Relaxed point defects in CuGa2SbTe2 (I-4m2)

Each is one defect in a periodic cell, named by the atoms that it adds and removes. Nearby atoms may have rearranged, and its site needn't be the most stable one. Unless it was free, the lattice is the bulk crystal's, which may come from another functional.

Sb in place of one Cu atom (Cu8Ga18Sb10Te18, charge +2), loosely relaxed in r2SCAN:
54
Lattice="-6.4342 -6.4342 -9.086 -6.4342 6.4342 -9.086 6.4342 -6.4342 -9.086" pbc="T T T"
Sb -6.438 -6.392 -27.109
Sb -6.431 -4.334 -22.754
Ga -2.158 -6.437 -21.143
Te -4.302 -6.434 -19.573
Te -8.53 -2.181 -19.6
Te -4.334 -2.179 -19.603
Cu -4.306 -4.302 -18.173
Cu 0 -8.548 -18.098
Cu 0.001 -4.324 -18.085
Te -2.171 -8.587 -16.767
Te -6.434 -4.294 -16.768
Te -2.174 -4.296 -16.764
Te -6.436 -0.003 -16.708
Te -10.271 -0.013 -16.619
Te -2.603 -0.016 -16.613
Ga -2.133 -6.444 -15.17
Ga -6.435 -2.179 -15.158
Ga -2.181 -10.676 -15.123
Ga -2.181 -2.211 -15.119
Sb -4.289 -6.442 -13.656
Sb 0 -2.111 -13.666
Sb 0.003 -6.437 -13.641
Sb -8.56 -2.14 -13.601
Sb -4.311 -2.141 -13.6
Sb -8.555 2.137 -13.596
Sb -4.309 2.14 -13.595
Ga 0.001 -8.606 -12.156
Ga -4.181 -4.305 -12.152
Ga 0 -4.271 -12.152
Ga 4.182 -4.305 -12.151
Ga -4.187 -8.568 -12.133
Ga 4.192 -8.57 -12.135
Ga -4.277 -0.003 -12.058
Ga 0 -0.005 -12.082
Te -6.433 -4.08 -10.658
Te -6.432 4.118 -10.603
Te -2.101 -4.254 -10.518
Te 2.1 -4.255 -10.518
Te -6.434 0.007 -10.462
Te -2.133 0 -10.488
Cu -1.952 -6.435 -9.254
Cu 1.95 -6.436 -9.253
Cu -2.129 -2.135 -9.086
Cu 2.13 -2.135 -9.087
Cu -2.13 2.13 -9.086
Te -4.263 -2.156 -7.684
Te 0.001 -2.152 -7.683
Te -4.26 2.135 -7.678
Ga 0.003 -4.265 -6.068
Ga -4.297 -0.014 -6.085
Ga 0.002 -0.007 -6.103
Ga -4.25 -4.242 -6.038
Ga -4.254 4.223 -6.037
Sb -2.142 -0.008 -4.57

Sb in place of one Cu atom (Cu8Ga18Sb10Te18, charge +1, atomic moments summing to 0.5 μB), loosely relaxed in r2SCAN:
54
Lattice="-6.4342 -6.4342 -9.086 -6.4342 6.4342 -9.086 6.4342 -6.4342 -9.086" pbc="T T T"
Sb -6.43 -6.216 -26.419
Sb -6.433 -4.394 -22.892
Ga -2.141 -6.431 -21.15
Ga -10.719 -2.117 -21.128
Ga -2.147 -2.113 -21.125
Te -8.499 -2.223 -19.673
Te -4.369 -2.229 -19.675
Te -4.321 -6.444 -19.612
Cu -8.545 -4.316 -18.189
Cu -4.321 -4.32 -18.188
Cu 0.001 -8.545 -18.129
Cu 0.001 -4.245 -18.14
Te -2.184 -8.589 -16.795
Te -2.181 -4.303 -16.795
Te -6.433 -4.305 -16.75
Te -10.032 -0.01 -16.652
Te -6.433 -0.019 -16.669
Te -2.83 -0.019 -16.658
Ga -2.164 -6.447 -15.195
Ga -10.607 -2.187 -15.169
Ga -2.263 -2.193 -15.167
Ga -6.436 -2.2 -15.114
Sb -0.001 -2.073 -13.804
Sb 0 -6.453 -13.707
Sb -4.292 -6.456 -13.628
Sb -8.543 -2.181 -13.537
Sb -4.328 -2.184 -13.538
Sb -8.538 2.18 -13.541
Sb -4.325 2.175 -13.546
Ga 0 -8.667 -12.278
Ga -0.001 -4.24 -12.283
Ga -4.249 -4.35 -12.069
Ga 4.247 -4.348 -12.069
Ga -4.292 0.001 -12.064
Ga 0 -0.015 -12.147
Te -2.058 -4.233 -10.582
Te 2.055 -4.24 -10.58
Te -6.434 -4.249 -10.453
Te -6.434 0.032 -10.452
Te -2.113 -0.006 -10.526
Te -6.433 4.374 -10.404
Cu 1.806 -6.457 -9.414
Cu -1.806 -6.45 -9.415
Cu -2.112 -2.136 -9.107
Cu 2.112 -2.141 -9.108
Te -4.25 -2.151 -7.707
Te 0 -2.159 -7.668
Te -4.251 2.135 -7.708
Ga -4.171 -4.268 -6.079
Ga 4.177 -4.276 -6.086
Ga -4.27 -0.009 -6.108
Ga 0 -0.016 -6.073
Ga 0.001 -4.266 -6.029
Sb -2.142 -0.019 -4.542

Cu in place of one Te atom (Cu10Ga18Sb9Te17, charge -1), relaxed in r2SCAN:
54
Lattice="-6.4342 -6.4342 -9.086 -6.4342 6.4342 -9.086 6.4342 -6.4342 -9.086" pbc="T T T"
Ga -4.261 -8.545 -24.18
Sb -6.436 -4.288 -22.688
Ga -2.142 -6.484 -21.183
Ga -6.432 -6.431 -21.143
Ga -6.435 -2.144 -21.149
Te -4.318 -6.467 -19.525
Te -8.551 -2.099 -19.53
Te -4.32 -2.105 -19.526
Cu -0.002 -8.595 -18.171
Cu -4.177 -4.286 -18.244
Cu 0.001 -4.288 -18.127
Cu -6.43 -4.292 -16.947
Te -2.139 -8.585 -16.739
Te -2.16 -4.286 -16.693
Te -10.731 0.01 -16.741
Te -2.138 0.01 -16.746
Te -6.436 0.074 -16.702
Ga -6.42 -6.212 -15.59
Ga -6.447 -2.372 -15.586
Ga -2.173 -6.464 -15.096
Ga -2.181 -2.108 -15.098
Ga -10.708 2.146 -15.128
Ga -6.434 2.139 -15.108
Ga -2.162 2.143 -15.13
Sb -4.396 -6.426 -13.708
Sb -8.471 -2.15 -13.708
Sb -4.405 -2.146 -13.712
Sb 0.004 -6.431 -13.593
Sb -0.006 -2.139 -13.593
Sb -8.58 2.142 -13.568
Sb -4.287 2.146 -13.567
Ga -4.287 -4.284 -12.163
Ga -4.297 -8.531 -12.098
Ga 4.296 -8.533 -12.103
Ga 0 -4.286 -12.053
Ga -4.294 -0.047 -12.097
Te -6.435 -4.283 -10.53
Te -2.173 -4.28 -10.507
Te 2.173 -4.282 -10.506
Te -6.435 0.005 -10.471
Te -6.437 4.293 -10.472
Te -2.112 -0.027 -10.438
Cu -2.257 2.153 -9.161
Cu -6.433 -6.41 -9.088
Cu -2.129 -6.385 -9.04
Cu 2.125 -6.388 -9.041
Cu -2.124 -2.18 -9.038
Cu 2.127 -2.184 -9.035
Te -4.295 -2.154 -7.658
Te 0.002 -2.22 -7.61
Te -4.273 2.148 -7.607
Ga -4.255 -0.034 -6.015
Sb -2.03 0.007 -4.63
Ga -2.148 2.143 -3.078

Cu in place of one Te atom (Cu10Ga18Sb9Te17, charge -3), relaxed in r2SCAN:
54
Lattice="-6.4342 -6.4342 -9.086 -6.4342 6.4342 -9.086 6.4342 -6.4342 -9.086" pbc="T T T"
Sb -6.433 -4.28 -22.656
Ga -2.192 -6.545 -21.132
Ga -6.436 -6.406 -21.078
Ga -6.432 -2.147 -21.09
Te -4.364 -6.423 -19.454
Te -8.523 -2.111 -19.485
Te -4.328 -2.088 -19.501
Cu -4.144 -4.244 -18.219
Cu -6.431 -4.348 -17.335
Te -2.133 -8.593 -16.724
Te -2.137 -4.279 -16.705
Te -10.738 0.022 -16.725
Te -6.43 0.02 -16.669
Te -2.127 0.028 -16.725
Ga -6.427 -6.016 -15.659
Ga -6.449 -2.615 -15.715
Ga -2.187 -6.454 -15.083
Ga -10.679 -2.116 -15.079
Ga -2.188 -2.108 -15.078
Ga -10.68 2.144 -15.081
Ga -6.433 2.133 -15.108
Ga -2.187 2.15 -15.081
Sb -8.423 -2.137 -13.759
Sb -4.45 -2.136 -13.764
Sb -4.431 -6.448 -13.741
Sb 0.001 -6.451 -13.577
Sb 0.002 -2.104 -13.568
Sb -8.56 2.123 -13.525
Sb -4.307 2.14 -13.525
Ga -4.274 -4.283 -12.225
Ga -4.256 -8.493 -12.062
Ga 4.27 -8.504 -12.077
Ga -0.001 -4.28 -12.059
Ga -4.257 -0.1 -12.063
Te -6.435 -4.288 -10.572
Te -2.177 -4.279 -10.514
Te 2.174 -4.262 -10.515
Te -6.434 -0.019 -10.497
Te -6.434 4.302 -10.492
Te -2.09 -0.009 -10.389
Cu -6.432 -6.402 -9.099
Cu -6.438 -2.18 -9.096
Cu -6.434 2.136 -9.083
Cu -2.283 2.161 -9.128
Cu -2.117 -6.372 -9.015
Cu 2.123 -6.358 -9.02
Cu -2.12 -2.192 -9.014
Cu 2.112 -2.181 -9.008
Te -4.307 -2.168 -7.641
Te -0.005 -2.18 -7.57
Te -4.296 2.147 -7.62
Ga -4.247 -0.03 -6.001
Sb -2.004 -0.013 -4.658
Ga -2.161 2.149 -3.138

Cu in place of one Te atom (Cu10Ga18Sb9Te17, charge -2, atomic moments summing to 0.6 μB), relaxed in r2SCAN:
54
Lattice="-6.4342 -6.4342 -9.086 -6.4342 6.4342 -9.086 6.4342 -6.4342 -9.086" pbc="T T T"
Ga -4.256 -8.553 -24.173
Sb -6.435 -4.28 -22.669
Ga -2.164 -6.51 -21.161
Ga -6.436 -6.418 -21.11
Ga -6.433 -2.136 -21.124
Te -4.339 -6.444 -19.494
Te -8.542 -2.105 -19.517
Te -4.319 -2.09 -19.524
Cu -0.004 -8.599 -18.171
Cu -4.166 -4.258 -18.246
Cu 0.002 -4.291 -18.152
Cu -6.428 -4.345 -17.157
Te -2.137 -8.582 -16.729
Te -2.152 -4.278 -16.709
Te -10.733 0.012 -16.733
Te -6.433 0.022 -16.683
Te -2.131 0.02 -16.734
Ga -6.422 -6.116 -15.6
Ga -6.449 -2.521 -15.643
Ga -2.176 -6.447 -15.092
Ga -2.182 -2.111 -15.09
Ga -10.698 2.144 -15.108
Ga -6.436 2.124 -15.123
Ga -2.171 2.15 -15.107
Sb -4.405 -6.43 -13.717
Sb -8.453 -2.147 -13.73
Sb -4.423 -2.149 -13.737
Sb 0.004 -6.427 -13.586
Sb -0.002 -2.123 -13.578
Sb -8.571 2.13 -13.555
Sb -4.301 2.137 -13.557
Ga -4.277 -4.281 -12.179
Ga -4.28 -8.521 -12.091
Ga 4.289 -8.524 -12.097
Ga -4.281 -0.074 -12.086
Ga -0.002 -4.278 -12.046
Te -6.433 -4.283 -10.54
Te -2.173 -4.279 -10.496
Te 2.17 -4.27 -10.498
Te -6.435 -0.005 -10.485
Te -6.433 4.299 -10.485
Te -2.106 -0.021 -10.419
Cu -2.261 2.157 -9.158
Cu -6.432 -6.408 -9.091
Cu -2.123 -6.388 -9.025
Cu 2.127 -6.377 -9.026
Cu -2.124 -2.181 -9.019
Cu 2.118 -2.174 -9.015
Te -4.303 -2.155 -7.645
Te -0.003 -2.193 -7.583
Te -4.279 2.152 -7.624
Ga -4.252 -0.02 -6.011
Sb -2.023 0.005 -4.636
Ga -2.157 2.151 -3.092

Cu in place of one Sb atom (Cu10Ga18Sb8Te18, charge -2), relaxed in r2SCAN:
54
Lattice="-6.4342 -6.4342 -9.086 -6.4342 6.4342 -9.086 6.4342 -6.4342 -9.086" pbc="T T T"
Ga -4.722 -4.363 -24.279
Cu -6.45 -4.293 -22.723
Ga -6.516 -2.549 -21.256
Ga -2.188 -6.389 -21.154
Ga -6.391 -6.029 -21.246
Ga -2.215 -2.2 -21.164
Te -4.316 -2.161 -19.555
Te -4.275 -6.42 -19.52
Te -8.635 -2.161 -19.528
Cu -0.033 -0.043 -18.183
Cu -4.266 -4.277 -18.108
Cu -0.02 -4.287 -18.123
Te -2.175 -8.541 -16.791
Te -10.733 -0.044 -16.792
Te -2.171 0.02 -16.758
Te -6.457 -4.295 -16.735
Te -2.139 -4.27 -16.668
Te -6.453 0.007 -16.734
Ga -1.74 -10.658 -15.193
Ga -2.095 -6.451 -15.105
Ga 2.042 -6.485 -15.101
Ga -6.459 -2.149 -15.123
Ga -2.089 -2.095 -15.099
Ga 2.05 -2.132 -15.102
Ga -6.454 2.139 -15.108
Sb -8.761 2.134 -13.686
Sb -4.146 2.151 -13.689
Sb -4.297 -6.456 -13.609
Sb -8.619 -2.125 -13.601
Sb -4.294 -2.123 -13.608
Sb -0.028 -6.589 -13.478
Sb -0.016 -1.983 -13.475
Ga -0.026 -4.287 -12.234
Ga -4.312 -4.291 -12.095
Ga 4.26 -4.294 -12.092
Ga -4.257 0.049 -12.082
Ga -4.29 4.241 -12.074
Te -6.459 -4.284 -10.482
Te -2.152 -4.286 -10.519
Te 2.101 -4.291 -10.517
Te -6.436 0.048 -10.523
Te -2.159 0.017 -10.465
Te -6.47 4.253 -10.52
Cu -2.134 -6.425 -9.115
Cu 2.104 -6.437 -9.112
Cu 2.087 -2.159 -9.105
Cu -6.445 -2.092 -9.1
Cu -2.156 -2.145 -9.111
Cu -2.212 2.133 -9.023
Te -4.31 -2.168 -7.67
Te -0.032 -2.161 -7.645
Te -4.338 2.127 -7.584
Ga -0.028 -0.006 -6.036
Sb -2.193 -0.028 -4.518

Cu in place of one Sb atom (Cu10Ga18Sb8Te18, charge -4), relaxed in r2SCAN:
54
Lattice="-6.4342 -6.4342 -9.086 -6.4342 6.4342 -9.086 6.4342 -6.4342 -9.086" pbc="T T T"
Cu -6.434 -6.429 -27.222
Ga -8.311 -4.299 -24.108
Ga -4.565 -4.291 -24.112
Cu -6.437 -4.292 -22.888
Ga -6.435 -5.911 -21.331
Ga -6.434 -2.674 -21.334
Ga -2.132 -2.209 -21.151
Ga -2.132 -6.373 -21.148
Te -4.269 -6.405 -19.592
Te -8.598 -2.175 -19.593
Te -4.273 -2.175 -19.597
Cu 0.002 -8.582 -18.139
Cu -4.233 -4.291 -18.137
Cu 0 -4.285 -18.113
Te -2.185 -8.602 -16.79
Te -6.435 -4.295 -16.765
Te -10.679 0.016 -16.789
Te -6.435 0.005 -16.79
Te -2.19 0.013 -16.79
Te -2.126 -4.291 -16.65
Ga -6.434 -2.135 -15.158
Ga -2.064 -6.517 -15.138
Ga 2.066 -6.515 -15.136
Ga -2.065 -2.07 -15.134
Ga 2.065 -2.068 -15.135
Ga -6.438 2.138 -15.125
Sb -8.611 2.142 -13.675
Sb -4.264 2.135 -13.676
Sb -4.275 -6.485 -13.628
Sb -8.592 -2.102 -13.626
Sb -4.276 -2.107 -13.626
Sb 0 -6.657 -13.499
Sb 0.001 -1.924 -13.497
Ga 0.001 -4.292 -12.339
Ga -4.287 -4.297 -12.134
Ga -4.304 0.055 -12.063
Ga -4.3 4.218 -12.065
Te -2.118 -4.291 -10.576
Te 2.12 -4.29 -10.575
Te -6.433 -4.287 -10.507
Te -6.434 0.008 -10.456
Te -2.162 0.031 -10.511
Te -6.434 4.293 -10.461
Cu -2.131 -6.446 -9.153
Cu 2.131 -6.448 -9.154
Cu -2.128 -2.136 -9.156
Cu 2.134 -2.139 -9.151
Cu -2.203 2.143 -9.051
Te -4.243 -2.163 -7.706
Te 0.001 -2.161 -7.705
Te -4.308 2.143 -7.564
Ga 0.001 -0.022 -6.073
Sb -2.157 -0.044 -4.542
Ga -2.145 2.143 -3.047

Cu in place of one Sb atom (Cu10Ga18Sb8Te18, charge -3, atomic moments summing to 0.7 μB), relaxed in r2SCAN:
54
Lattice="-6.4342 -6.4342 -9.086 -6.4342 6.4342 -9.086 6.4342 -6.4342 -9.086" pbc="T T T"
Ga -4.682 -4.322 -24.2
Cu -6.454 -4.293 -22.761
Ga -6.427 -5.994 -21.27
Ga -6.484 -2.586 -21.277
Ga -2.177 -6.382 -21.144
Ga -2.191 -2.206 -21.147
Te -4.309 -2.161 -19.56
Te -4.287 -6.415 -19.543
Te -8.624 -2.164 -19.549
Cu -0.019 -8.55 -18.166
Cu -0.027 -0.023 -18.164
Cu -4.263 -4.282 -18.115
Cu -0.021 -4.286 -18.113
Te -2.188 -8.57 -16.783
Te -10.723 -0.009 -16.786
Te -2.185 0.014 -16.77
Te -6.457 -4.293 -16.741
Te -2.144 -4.279 -16.656
Te -6.455 0.012 -16.75
Ga -1.791 -10.696 -15.115
Ga -2.093 -6.479 -15.115
Ga 2.044 -6.5 -15.111
Ga -6.456 -2.139 -15.132
Ga -2.087 -2.083 -15.11
Ga 2.05 -2.1 -15.115
Ga -6.456 2.14 -15.094
Sb -8.704 2.139 -13.672
Sb -4.207 2.146 -13.672
Sb -4.298 -6.467 -13.609
Sb -8.616 -2.115 -13.606
Sb -4.293 -2.113 -13.608
Sb -0.026 -6.61 -13.485
Sb -0.015 -1.964 -13.484
Ga -0.022 -4.289 -12.268
Ga -4.308 -4.292 -12.104
Ga 4.261 -4.293 -12.104
Ga -4.286 0.054 -12.062
Ga -4.303 4.232 -12.06
Te -6.458 -4.285 -10.49
Te -2.144 -4.288 -10.535
Te 2.098 -4.289 -10.534
Te -6.448 0.03 -10.488
Te -2.17 0.018 -10.471
Te -6.463 4.27 -10.488
Cu -2.142 -6.433 -9.12
Cu 2.108 -6.437 -9.116
Cu 2.099 -2.15 -9.114
Cu -2.155 -2.145 -9.115
Cu -2.217 2.138 -9.028
Te -4.295 -2.161 -7.685
Te -0.026 -2.164 -7.662
Te -4.334 2.135 -7.569
Ga -0.026 -0.014 -6.046
Sb -2.187 -0.036 -4.52

Cu in place of one Ga atom (Cu10Ga17Sb9Te18, charge -2), relaxed in r2SCAN:
54
Lattice="-6.4342 -6.4342 -9.086 -6.4342 6.4342 -9.086 6.4342 -6.4342 -9.086" pbc="T T T"
Ga -8.5 -4.286 -24.213
Ga -4.369 -4.288 -24.211
Sb -6.435 -4.478 -22.615
Ga -6.435 -2.222 -21.287
Ga -2.152 -10.704 -21.205
Ga -2.187 -6.435 -21.126
Te -4.312 -6.431 -19.598
Te -8.571 -2.151 -19.619
Te -4.301 -2.152 -19.619
Cu -4.281 -8.564 -18.195
Cu -0.007 -8.579 -18.169
Cu -4.275 -4.302 -18.195
Cu -0.002 -4.288 -18.168
Cu -0.002 0.001 -18.163
Te -2.153 -8.598 -16.76
Te -6.435 -4.285 -16.789
Te -2.149 -4.272 -16.758
Te -10.713 -0.003 -16.763
Te -6.437 -0.001 -16.786
Te -2.16 -0.002 -16.764
Ga -2.128 -6.436 -15.181
Ga -6.439 -2.151 -15.165
Ga -2.069 -2.152 -15.124
Ga 2.059 -2.154 -15.125
Sb -4.288 -6.435 -13.644
Sb -0.002 -6.432 -13.623
Sb -8.598 -2.117 -13.644
Sb -4.279 -2.12 -13.643
Sb -8.594 2.118 -13.642
Sb -4.275 2.115 -13.643
Sb -0.006 -1.954 -13.525
Ga -0.004 -4.211 -12.199
Ga -4.291 -4.272 -12.118
Ga -8.582 4.27 -12.118
Ga -4.288 4.267 -12.119
Ga -4.253 -0.003 -12.039
Cu -0.004 0.001 -11.948
Te -6.439 -4.288 -10.509
Te -2.139 -4.275 -10.532
Te 2.131 -4.276 -10.531
Te -6.437 0.003 -10.493
Te -2.129 0 -10.51
Te -6.434 4.294 -10.509
Cu -2.148 -6.433 -9.129
Cu 2.144 -6.434 -9.128
Cu -2.168 -2.13 -9.106
Cu -2.159 2.131 -9.112
Te -4.295 -2.164 -7.67
Te -0.006 -2.154 -7.704
Te -4.287 2.161 -7.675
Ga 0 -4.289 -6.078
Ga -4.311 0 -6.095
Ga -0.002 -0.003 -6.102
Sb -2.15 0.001 -4.559

Ga in place of one Te atom (Cu9Ga19Sb9Te17, charge -1), loosely relaxed in r2SCAN:
54
Lattice="-6.4342 -6.4342 -9.086 -6.4342 6.4342 -9.086 6.4342 -6.4342 -9.086" pbc="T T T"
Ga -4.277 -4.293 -24.191
Sb -6.444 -4.289 -22.671
Ga -2.149 -6.486 -21.167
Ga -6.448 -2.127 -21.16
Te -4.313 -6.479 -19.55
Te -8.581 -2.083 -19.559
Te -4.312 -2.077 -19.561
Cu -4.248 -4.276 -18.31
Cu -0.013 -12.85 -18.147
Cu -0.016 -8.6 -18.146
Cu -0.014 -4.291 -18.114
Cu -8.564 0.033 -18.1
Cu -4.327 0.039 -18.1
Ga -6.452 -4.299 -17.131
Te -2.158 -8.592 -16.722
Te -2.228 -4.289 -16.723
Te -10.737 0.01 -16.727
Te -6.444 -0.009 -16.664
Te -2.156 0.015 -16.723
Ga -6.428 -6.143 -15.388
Ga -6.448 -2.446 -15.391
Ga -2.189 -6.458 -15.1
Ga -10.69 -2.126 -15.107
Ga -2.193 -2.121 -15.102
Ga -6.45 2.139 -15.145
Ga -2.181 2.144 -15.099
Sb -4.378 -2.156 -13.652
Sb -4.371 -6.426 -13.644
Sb 0 -6.418 -13.618
Sb -8.511 -2.16 -13.65
Sb -0.005 -2.156 -13.614
Sb -8.575 2.138 -13.562
Sb -4.323 2.142 -13.564
Ga -4.312 -8.539 -12.082
Ga 4.292 -8.539 -12.087
Ga -4.272 -4.289 -12.103
Ga 4.257 -4.294 -12.106
Ga -4.313 -0.048 -12.082
Ga -0.012 -0.014 -12.067
Ga -0.009 -4.288 -12.049
Te -6.443 -4.288 -10.498
Te -2.151 -4.285 -10.462
Te 2.136 -4.282 -10.466
Te -2.147 -0.051 -10.47
Te -6.447 -0.005 -10.453
Te -6.446 4.296 -10.453
Cu -2.197 2.15 -9.224
Cu -2.129 -2.173 -9.013
Cu 2.106 -2.172 -9.013
Te -4.304 -2.162 -7.643
Te -0.01 -2.143 -7.575
Te -4.227 2.144 -7.645
Ga -4.25 -0.025 -6.026
Sb -2.072 0.009 -4.568

Ga in place of one Cu atom (Cu8Ga19Sb9Te18, charge +2), relaxed in r2SCAN:
54
Lattice="-6.4342 -6.4342 -9.086 -6.4342 6.4342 -9.086 6.4342 -6.4342 -9.086" pbc="T T T"
Sb -6.434 -4.281 -22.68
Ga -2.17 -6.438 -21.169
Ga -6.431 -2.127 -21.164
Te -4.295 -6.432 -19.574
Te -8.57 -2.158 -19.57
Te -4.294 -2.153 -19.568
Cu -4.298 -8.569 -18.173
Cu -4.298 -4.297 -18.173
Cu -0.001 -8.54 -18.12
Cu -0.001 -4.34 -18.119
Te -2.161 -8.563 -16.769
Te -6.433 -4.297 -16.774
Te -2.159 -4.312 -16.769
Te -6.434 -0.003 -16.776
Te -10.672 -0.006 -16.718
Te -2.193 -0.002 -16.717
Ga -2.134 -6.438 -15.154
Ga 2.136 -6.441 -15.154
Ga -6.433 -2.157 -15.19
Ga -2.123 -10.644 -15.128
Ga 2.124 -10.647 -15.129
Ga -2.125 -2.232 -15.129
Ga 2.126 -2.235 -15.128
Sb -4.295 -6.436 -13.648
Sb 0 -6.435 -13.622
Sb 0 -2.157 -13.597
Sb -8.571 -2.126 -13.643
Sb -4.295 -2.127 -13.643
Sb -8.573 2.119 -13.644
Sb -4.294 2.119 -13.642
Ga -4.201 -8.581 -12.143
Ga 4.205 -8.582 -12.142
Ga -4.204 -4.293 -12.142
Ga -0.001 -4.31 -12.079
Ga 4.203 -4.293 -12.141
Ga -4.263 -0.006 -12.082
Ga 0 -0.004 -12.077
Te -2.138 -4.276 -10.483
Te 2.137 -4.274 -10.484
Te -6.434 -4.181 -10.547
Te -6.434 -0.003 -10.51
Te -2.139 0.001 -10.486
Te -6.432 4.176 -10.549
Cu -2.131 -6.436 -9.129
Cu 2.133 -6.432 -9.126
Cu -2.137 -2.137 -9.086
Cu -2.137 2.135 -9.084
Te -4.275 -2.132 -7.685
Te 0 -2.146 -7.69
Te -4.275 2.121 -7.684
Ga 0.001 -4.287 -6.104
Ga 0 -0.007 -6.103
Sb -2.138 -0.003 -4.561
Ga 0.001 -0.005 -0.055

Ga in place of one Cu atom (Cu8Ga19Sb9Te18, charge +1, atomic moments summing to 0.6 μB), relaxed in r2SCAN:
54
Lattice="-6.4342 -6.4342 -9.086 -6.4342 6.4342 -9.086 6.4342 -6.4342 -9.086" pbc="T T T"
Sb -6.434 -4.27 -22.68
Ga -2.171 -6.44 -21.18
Ga -6.433 -2.12 -21.149
Te -4.296 -6.433 -19.579
Te -8.561 -2.153 -19.569
Te -4.306 -2.151 -19.568
Cu -4.299 -4.297 -18.176
Cu 0 -8.552 -18.138
Cu 0.001 -4.334 -18.131
Te -2.156 -8.561 -16.778
Te -6.434 -4.3 -16.777
Te -2.156 -4.309 -16.778
Te -6.434 -0.002 -16.773
Te -10.673 -0.006 -16.706
Te -2.195 -0.003 -16.706
Ga -2.134 -6.435 -15.157
Ga -6.432 -2.158 -15.188
Ga -2.125 -10.642 -15.129
Ga 2.125 -10.645 -15.129
Ga -2.126 -2.229 -15.128
Ga 2.128 -2.232 -15.127
Sb -4.286 -6.435 -13.647
Sb 0 -6.435 -13.623
Sb 0.001 -2.167 -13.594
Sb -8.574 -2.143 -13.644
Sb -4.291 -2.143 -13.644
Sb -8.578 2.133 -13.643
Sb -4.291 2.133 -13.643
Ga -4.199 -8.576 -12.122
Ga 4.2 -8.576 -12.122
Ga -4.199 -4.295 -12.122
Ga 0 -4.315 -12.061
Ga 4.201 -4.296 -12.121
Ga -4.263 -0.007 -12.094
Ga 0 -0.002 -12.083
Te -6.433 -4.195 -10.566
Te -6.434 4.173 -10.568
Te -2.128 -4.281 -10.482
Te 2.13 -4.28 -10.482
Te -6.434 -0.004 -10.517
Te -2.138 0 -10.493
Cu -2.134 -6.436 -9.118
Cu 2.135 -6.433 -9.118
Cu -2.137 -2.139 -9.089
Cu 2.136 -2.137 -9.089
Cu -2.136 2.135 -9.09
Te -4.28 -2.129 -7.692
Te 0 -2.141 -7.692
Te -4.277 2.123 -7.691
Ga 0 -4.284 -6.1
Ga -4.299 -0.004 -6.07
Ga 0.001 -0.004 -6.091
Sb -2.146 -0.002 -4.561
Ga 0 -0.009 -0.059
